Relaxed structures from a DFT study of Cu on Ga's site at the As core of the 30° Shockley partial in GaAs (F-43m)

They can include metastable forms and reference structures, such as a clean host or a free molecule. Learned potentials proposed many of the starting structures, and made any amorphous part.

The defect in the dipole's cell (As288CuGa287, charge -2), relaxed in r2SCAN:
576
Lattice="21.4436 -19.6645 0.9696 20.3312 19.6645 -0.8532 0 0 16.0337" pbc="T T T"
As 12.491 9.405 -0.359
Ga 28.723 10.238 -0.286
As 17.192 6.132 -0.184
As 24.151 6.125 -0.152
Ga 19.511 6.942 -0.151
Ga 26.457 6.943 -0.205
As 19.487 9.394 -0.164
As 26.427 9.392 -0.209
Ga 14.825 10.214 -0.233
Ga 21.803 10.21 -0.157
As 14.854 12.676 -0.206
As 21.91 2.853 -0.071
Ga 17.249 3.68 -0.118
Ga 24.215 3.673 -0.097
As 21.806 12.661 -0.122
Ga 17.187 13.488 -0.132
Ga 24.116 13.487 -0.149
As 24.144 15.929 -0.077
Ga 15.209 0.411 0.043
Ga 22.02 0.4 0.046
As 17.254 15.944 -0.047
Ga 19.589 16.778 -0.019
As 12.976 -0.455 0.126
Ga 26.859 -2.856 0.237
Ga 12.972 -2.911 0.277
As 29.294 -6.935 0.402
As 31.642 -3.583 0.395
Ga 10.727 -6.289 0.462
Ga 31.622 -6.066 0.495
As 10.749 -3.89 0.472
As 8.391 -6.998 0.599
Ga 6.096 -2.846 0.706
Ga 34 -2.806 0.861
As 6.199 -0.425 0.94
Ga 3.968 0.4 0.953
As 41.228 -0.424 1.101
Ga 38.942 0.409 1.161
As 4.255 2.859 1.219
As 34.162 -0.363 1.279
Ga 6.64 3.635 1.365
As 6.644 6.121 1.382
Ga 34.492 3.749 1.505
As 34.529 6.191 1.535
Ga 8.978 6.926 1.565
Ga 11.326 10.256 1.618
As 11.412 2.791 1.702
As 32.191 2.997 1.675
As 13.684 6.128 1.722
Ga 29.909 7.002 1.672
As 29.892 9.439 1.693
As 9.499 -0.547 1.758
Ga 13.71 3.664 1.796
As 27.622 6.138 1.79
Ga 16.007 6.943 1.804
As 15.999 9.402 1.785
As 22.963 9.393 1.842
Ga 18.323 10.214 1.838
Ga 25.273 10.216 1.804
As 25.271 12.662 1.834
As 18.428 2.857 1.91
As 25.381 2.858 1.91
Ga 20.738 3.672 1.92
Ga 27.678 3.682 1.85
As 20.678 6.125 1.862
Ga 22.99 6.941 1.853
As 18.341 12.67 1.874
Ga 20.662 13.492 1.893
As 23.217 -0.419 2.048
As 30.041 -0.406 1.955
Ga 11.711 0.343 2.046
Ga 25.517 0.405 2.009
As 20.717 15.945 1.976
Ga 23.039 16.786 1.958
As 16.271 -0.413 2.111
Ga 18.566 0.408 2.069
As 18.737 -16.79 2.21
Ga 21.056 -15.966 2.181
As 21.041 -3.686 2.19
Ga 16.398 -2.865 2.214
Ga 23.353 -2.87 2.193
As 21.115 -13.507 2.255
Ga 16.503 -12.669 2.312
Ga 23.441 -12.695 2.27
As 16.504 -10.219 2.334
As 23.455 -10.233 2.293
Ga 18.814 -9.406 2.292
Ga 25.78 -9.416 2.338
As 18.789 -6.953 2.273
As 25.768 -6.957 2.308
Ga 14.15 -6.149 2.348
Ga 21.101 -6.139 2.258
As 14.107 -3.698 2.301
As 28.051 -3.676 2.285
Ga 30.372 -2.819 2.321
Ga 28.093 -6.134 2.379
Ga 9.546 -2.919 2.377
Ga 32.17 0.656 2.376
As 30.45 -10.257 2.485
Ga 11.876 -9.431 2.465
As 11.857 -6.992 2.49
As 32.793 -6.931 2.535
Ga 7.237 -6.149 2.614
As 7.245 -3.72 2.667
Cu 7.534 0.408 2.738
Ga 35.135 -6.148 2.757
As 35.192 -3.69 2.843
Ga 37.55 -2.889 2.937
As 2.856 -0.421 2.974
Ga 0.577 0.411 3.035
As 37.791 -0.435 3.146
Ga 35.51 0.367 3.243
As 7.809 2.717 3.322
As 35.62 2.857 3.46
Ga 10.091 3.59 3.596
As 10.173 6.083 3.595
Ga 33.381 6.993 3.56
As 12.498 9.415 3.65
Ga 31.085 3.85 3.69
As 31.051 6.264 3.679
Ga 12.486 6.939 3.698
Ga 28.737 10.238 3.716
As 14.915 2.854 3.843
As 28.841 2.864 3.842
As 17.185 6.124 3.825
Ga 26.464 6.954 3.8
As 19.488 9.393 3.844
As 26.433 9.403 3.796
Ga 14.826 10.226 3.776
Ga 21.805 10.214 3.85
As 14.849 12.688 3.806
As 21.915 2.855 3.934
Ga 17.238 3.668 3.893
Ga 24.216 3.674 3.909
As 24.159 6.127 3.854
Ga 19.505 6.939 3.858
As 21.819 12.668 3.884
Ga 17.181 13.492 3.881
Ga 24.133 13.501 3.853
As 24.192 15.949 3.929
Ga 22.056 0.404 4.042
Ga 28.912 0.383 3.98
As 17.238 15.947 3.974
Ga 19.569 16.777 3.993
As 19.764 -0.417 4.063
As 26.626 -0.42 4.057
Ga 15.034 0.408 4.082
As 22.199 -16.788 4.176
Ga 17.585 -15.966 4.231
Ga 24.543 -15.978 4.191
As 17.574 -3.689 4.214
As 24.529 -3.691 4.221
Ga 19.874 -2.869 4.184
As 12.718 -0.434 4.182
As 17.645 -13.506 4.299
As 24.598 -13.511 4.274
Ga 19.959 -12.688 4.266
Ga 26.933 -12.691 4.337
As 19.969 -10.229 4.293
Ga 15.35 -9.409 4.349
Ga 22.288 -9.415 4.292
As 15.326 -6.962 4.336
As 22.267 -6.958 4.272
Ga 17.629 -6.14 4.278
Ga 24.587 -6.145 4.297
Ga 12.922 -2.878 4.296
Ga 26.847 -2.865 4.254
As 13.05 -10.238 4.435
As 26.953 -10.224 4.356
As 29.298 -6.931 4.41
As 31.659 -3.58 4.4
Ga 29.286 -9.407 4.462
Ga 10.663 -6.119 4.478
Ga 31.629 -6.064 4.501
As 10.618 -3.647 4.473
As 8.38 -6.984 4.596
Ga 6.167 -2.816 4.728
As 6.46 -0.383 4.727
Ga 34.042 -2.843 4.854
Ga 4.157 0.388 4.946
Ga 32.256 0.651 4.859
As 41.159 -0.423 5.126
Ga 38.875 0.413 5.201
As 4.277 2.865 5.211
Ga 6.642 3.684 5.231
As 34.379 -0.429 5.274
As 6.649 6.148 5.383
Ga 34.514 3.753 5.484
As 34.538 6.194 5.543
As 32.23 2.976 5.638
Ga 8.987 6.931 5.554
Ga 11.327 10.259 5.625
As 11.369 2.79 5.699
As 13.672 6.112 5.732
Ga 29.904 7.011 5.708
As 29.89 9.445 5.71
Ga 13.699 3.642 5.813
Ga 27.67 3.687 5.828
As 27.617 6.141 5.798
Ga 16 6.933 5.813
As 15.996 9.394 5.79
As 22.961 9.389 5.85
Ga 18.322 10.209 5.845
Ga 25.271 10.206 5.813
As 25.26 12.651 5.846
As 30.243 -0.349 5.948
As 18.433 2.857 5.914
As 25.374 2.857 5.919
Ga 20.742 3.671 5.926
As 20.679 6.124 5.868
Ga 22.991 6.938 5.858
As 18.343 12.665 5.879
Ga 20.665 13.49 5.895
Ga 23.041 16.787 5.942
Ga 18.585 0.407 6.039
Ga 25.48 0.404 6.047
As 20.721 15.944 5.975
As 16.296 -0.42 6.054
As 23.191 -0.422 6.075
As 18.723 -16.788 6.222
Ga 21.045 -15.963 6.187
As 21.039 -3.688 6.204
Ga 16.403 -2.872 6.206
Ga 23.349 -2.872 6.205
As 21.11 -13.504 6.263
Ga 16.509 -12.667 6.318
Ga 23.436 -12.687 6.272
As 16.506 -10.217 6.346
As 23.455 -10.226 6.301
Ga 18.816 -9.406 6.302
Ga 25.782 -9.409 6.347
As 18.788 -6.953 6.286
As 25.776 -6.947 6.317
Ga 14.157 -6.158 6.342
Ga 21.1 -6.141 6.27
As 14.114 -3.709 6.277
As 28.074 -3.657 6.29
Ga 30.401 -2.782 6.319
Ga 11.6 0.387 6.255
Ga 11.876 -9.436 6.437
As 11.861 -6.997 6.426
Ga 28.105 -6.12 6.386
As 30.452 -10.253 6.494
As 32.79 -6.928 6.547
Ga 7.231 -6.197 6.628
Ga 9.518 -2.995 6.608
As 7.22 -3.765 6.701
Ga 35.13 -6.144 6.777
As 35.176 -3.685 6.879
As 2.871 -0.413 6.908
Ga 7.287 0.406 6.897
Ga 37.529 -2.877 6.958
Ga 0.59 0.417 6.995
As 9.488 -0.603 7.243
As 37.708 -0.417 7.201
Ga 35.415 0.444 7.333
As 7.748 2.836 7.295
As 35.603 2.902 7.481
Ga 10.128 3.584 7.625
As 10.15 6.074 7.604
Ga 33.374 6.996 7.565
Ga 31.087 3.731 7.675
As 31.071 6.182 7.676
Ga 12.479 6.927 7.706
As 12.491 9.405 7.656
Ga 28.725 10.23 7.728
As 14.941 2.851 7.849
As 28.813 2.887 7.839
As 17.192 6.132 7.832
Ga 26.457 6.941 7.811
As 26.427 9.39 7.806
Ga 14.825 10.214 7.783
As 14.854 12.676 7.811
Ga 28.999 0.443 7.912
As 21.91 2.852 7.944
Ga 17.251 3.679 7.898
Ga 24.215 3.672 7.919
As 24.15 6.124 7.864
Ga 19.511 6.942 7.865
As 19.488 9.395 7.853
Ga 21.805 10.211 7.859
As 21.808 12.663 7.894
Ga 17.187 13.488 7.884
Ga 24.12 13.484 7.863
As 24.14 15.934 7.937
As 26.699 -0.408 8.033
As 17.252 15.944 7.971
Ga 19.586 16.778 7.996
As 12.956 -0.456 8.144
As 19.721 -0.416 8.079
Ga 15.201 0.41 8.064
Ga 22.021 0.4 8.061
As 22.203 -16.785 8.175
Ga 17.586 -15.961 8.247
Ga 24.544 -15.966 8.173
As 17.559 -3.686 8.224
As 24.54 -3.684 8.227
Ga 19.862 -2.868 8.194
As 17.644 -13.502 8.31
As 24.595 -13.505 8.275
Ga 19.959 -12.687 8.276
Ga 26.93 -12.693 8.342
As 19.973 -10.229 8.302
Ga 22.291 -9.414 8.302
As 15.313 -6.96 8.347
As 22.274 -6.956 8.28
Ga 17.619 -6.139 8.288
Ga 24.593 -6.14 8.305
Ga 12.981 -2.915 8.296
Ga 26.86 -2.857 8.254
As 13.03 -10.219 8.441
As 26.952 -10.225 8.367
Ga 15.34 -9.41 8.358
As 29.294 -6.933 8.421
As 31.642 -3.582 8.412
Ga 29.285 -9.41 8.47
Ga 10.73 -6.298 8.479
Ga 31.622 -6.065 8.513
As 10.751 -3.891 8.479
As 8.393 -7.006 8.607
Ga 6.108 -2.895 8.729
Ga 33.999 -2.805 8.878
As 6.142 -0.426 8.882
Ga 3.902 0.43 8.982
As 41.222 -0.423 9.117
Ga 38.937 0.41 9.179
As 4.225 2.878 9.226
As 34.16 -0.363 9.294
Ga 6.594 3.673 9.289
As 6.637 6.138 9.396
Ga 34.492 3.748 9.522
As 34.529 6.19 9.551
Ga 8.981 6.921 9.574
Ga 11.325 10.251 9.634
As 11.42 2.805 9.7
As 32.191 2.997 9.692
As 13.684 6.127 9.738
Ga 29.91 6.998 9.687
As 29.893 9.435 9.708
As 9.572 -0.621 9.77
Ga 13.733 3.667 9.813
As 27.623 6.136 9.807
Ga 16.01 6.942 9.822
As 15.998 9.401 9.801
Ga 25.273 10.207 9.82
As 25.265 12.654 9.85
As 18.43 2.857 9.926
As 25.381 2.857 9.927
Ga 20.74 3.671 9.936
Ga 27.679 3.681 9.867
As 20.678 6.124 9.878
Ga 22.99 6.939 9.869
As 22.962 9.39 9.859
Ga 18.323 10.213 9.855
As 18.34 12.669 9.891
Ga 20.662 13.489 9.91
As 30.041 -0.406 9.972
Ga 25.518 0.405 10.025
As 20.712 15.943 9.993
Ga 23.033 16.775 9.974
As 16.273 -0.416 10.124
As 23.218 -0.419 10.063
Ga 11.757 0.389 10.084
Ga 18.569 0.407 10.083
As 18.735 -16.789 10.227
Ga 21.053 -15.963 10.194
As 21.043 -3.687 10.206
Ga 16.404 -2.868 10.229
Ga 23.354 -2.87 10.209
As 21.112 -13.505 10.271
Ga 16.503 -12.67 10.328
Ga 23.437 -12.692 10.283
As 16.505 -10.221 10.35
As 23.453 -10.231 10.311
Ga 18.815 -9.408 10.308
As 18.791 -6.955 10.289
As 25.767 -6.955 10.328
Ga 21.102 -6.14 10.275
As 14.114 -3.704 10.316
As 28.05 -3.677 10.303
Ga 30.372 -2.819 10.339
Ga 25.778 -9.414 10.358
Ga 14.156 -6.156 10.364
Ga 28.093 -6.134 10.398
Ga 9.555 -3.007 10.415
Ga 32.169 0.656 10.393
As 30.448 -10.261 10.503
Ga 11.878 -9.438 10.479
As 11.862 -6.998 10.504
As 32.791 -6.934 10.553
Ga 7.239 -6.196 10.628
As 7.25 -3.758 10.681
Ga 35.133 -6.15 10.774
Ga 7.483 0.405 10.771
As 35.189 -3.692 10.86
Ga 37.546 -2.89 10.954
As 2.831 -0.426 10.995
Ga 0.551 0.415 11.056
As 37.785 -0.436 11.163
Ga 35.505 0.367 11.26
As 7.794 2.821 11.295
As 35.619 2.857 11.477
Ga 10.167 3.573 11.635
As 10.16 6.065 11.614
Ga 33.382 6.991 11.576
Ga 31.084 3.85 11.707
As 31.051 6.264 11.696
Ga 12.486 6.924 11.718
As 12.491 9.403 11.667
Ga 28.739 10.228 11.733
As 17.186 6.124 11.843
Ga 26.465 6.952 11.816
As 26.433 9.401 11.814
Ga 14.822 10.218 11.793
As 14.845 12.682 11.823
As 14.922 2.852 11.862
As 28.841 2.864 11.859
Ga 17.245 3.669 11.911
Ga 24.217 3.673 11.925
As 24.159 6.126 11.871
Ga 19.507 6.939 11.875
As 19.489 9.394 11.861
Ga 21.807 10.213 11.868
As 21.818 12.667 11.901
Ga 17.178 13.488 11.899
Ga 24.135 13.491 11.874
As 24.184 15.944 11.946
Ga 28.911 0.383 11.997
As 21.915 2.855 11.95
As 17.233 15.944 11.99
Ga 19.564 16.774 12.012
As 19.767 -0.418 12.077
As 26.626 -0.419 12.074
Ga 15.049 0.406 12.099
Ga 22.059 0.404 12.058
As 22.19 -16.786 12.195
Ga 17.584 -15.965 12.25
Ga 24.529 -15.966 12.212
As 17.577 -3.691 12.231
As 24.529 -3.69 12.239
Ga 19.876 -2.87 12.201
As 12.73 -0.436 12.207
As 17.643 -13.505 12.316
As 24.59 -13.505 12.293
Ga 19.957 -12.688 12.284
As 19.968 -10.229 12.311
Ga 22.287 -9.415 12.311
As 22.266 -6.958 12.29
Ga 17.631 -6.142 12.294
Ga 24.586 -6.144 12.316
Ga 12.935 -2.885 12.309
Ga 26.846 -2.864 12.271
Ga 26.925 -12.696 12.362
As 26.952 -10.229 12.375
Ga 15.352 -9.411 12.366
As 15.329 -6.964 12.353
As 29.297 -6.935 12.428
As 31.658 -3.582 12.417
As 13.052 -10.24 12.451
Ga 29.286 -9.412 12.481
Ga 10.673 -6.138 12.496
Ga 31.627 -6.067 12.518
As 10.635 -3.665 12.507
As 8.386 -6.994 12.617
Ga 6.178 -2.901 12.74
As 6.422 -0.445 12.84
Ga 34.04 -2.844 12.871
Ga 32.255 0.651 12.877
Ga 4.099 0.4 12.961
As 41.145 -0.426 13.146
Ga 38.864 0.413 13.218
As 4.258 2.862 13.232
As 34.377 -0.43 13.292
Ga 6.615 3.655 13.319
As 6.649 6.127 13.397
Ga 34.513 3.754 13.502
As 34.537 6.195 13.561
Ga 8.988 6.918 13.586
Ga 11.324 10.253 13.644
As 11.381 2.78 13.738
As 32.229 2.977 13.655
Ga 29.904 7.011 13.727
As 29.89 9.446 13.732
Ga 13.711 3.643 13.834
Ga 27.669 3.687 13.845
As 13.672 6.11 13.753
As 27.617 6.142 13.816
Ga 16.001 6.933 13.831
As 15.995 9.393 13.807
Ga 25.27 10.204 13.83
As 18.435 2.857 13.933
As 25.374 2.858 13.937
Ga 20.744 3.672 13.944
As 20.68 6.124 13.885
Ga 22.992 6.938 13.875
As 22.961 9.388 13.867
Ga 18.321 10.208 13.862
As 25.261 12.649 13.867
As 18.342 12.663 13.895
Ga 20.664 13.488 13.914
As 30.241 -0.349 13.965
As 20.718 15.941 13.989
Ga 23.039 16.782 13.972
As 16.306 -0.421 14.07
As 23.19 -0.421 14.092
Ga 18.592 0.407 14.053
Ga 25.479 0.404 14.065
As 18.721 -16.788 14.24
Ga 21.044 -15.962 14.213
As 21.038 -3.687 14.222
Ga 16.405 -2.873 14.222
Ga 23.348 -2.871 14.222
As 21.108 -13.504 14.282
Ga 16.508 -12.666 14.336
Ga 23.433 -12.687 14.299
As 23.454 -10.227 14.319
Ga 18.815 -9.406 14.321
As 18.787 -6.953 14.305
As 25.775 -6.949 14.334
Ga 21.099 -6.141 14.288
As 14.117 -3.709 14.296
As 28.073 -3.658 14.306
Ga 30.4 -2.783 14.336
Ga 11.604 0.367 14.282
As 16.505 -10.217 14.364
Ga 25.782 -9.411 14.368
As 11.865 -7.003 14.448
Ga 14.159 -6.159 14.357
Ga 28.104 -6.121 14.403
As 30.45 -10.264 14.511
Ga 11.878 -9.439 14.454
As 32.788 -6.933 14.564
Ga 7.234 -6.203 14.648
Ga 9.524 -2.996 14.633
As 7.227 -3.775 14.732
Ga 35.128 -6.148 14.794
As 35.174 -3.688 14.896
As 2.865 -0.421 14.931
Ga 37.528 -2.878 14.976
Ga 0.587 0.415 15.006
Ga 7.321 0.395 15.005
As 37.706 -0.418 15.221
As 9.518 -0.617 15.26
As 7.755 2.825 15.345
Ga 35.413 0.444 15.351
As 35.603 2.903 15.498
As 10.151 6.069 15.63
Ga 33.374 6.998 15.584
Ga 10.138 3.576 15.67
Ga 31.086 3.732 15.692
As 31.071 6.183 15.694
Ga 12.477 6.927 15.728
Ga 28.998 0.443 15.93
As 14.941 2.852 15.872
As 28.813 2.887 15.857
As 19.72 -0.415 16.098
As 26.698 -0.408 16.05
As 22.206 -16.788 16.195
Ga 24.551 -15.976 16.229
As 17.557 -3.684 16.244
As 24.539 -3.683 16.244
Ga 19.86 -2.867 16.211
Ga 17.585 -15.96 16.266
As 17.643 -13.502 16.328
As 24.598 -13.511 16.294
Ga 19.958 -12.686 16.296
As 19.972 -10.228 16.32
Ga 22.29 -9.413 16.321
As 22.273 -6.956 16.298
Ga 17.616 -6.137 16.306
Ga 24.593 -6.139 16.321
Ga 26.936 -12.707 16.374
As 26.954 -10.235 16.38
Ga 15.338 -9.408 16.376
As 15.31 -6.957 16.367
As 13.029 -10.218 16.462
Ga 29.284 -9.412 16.488
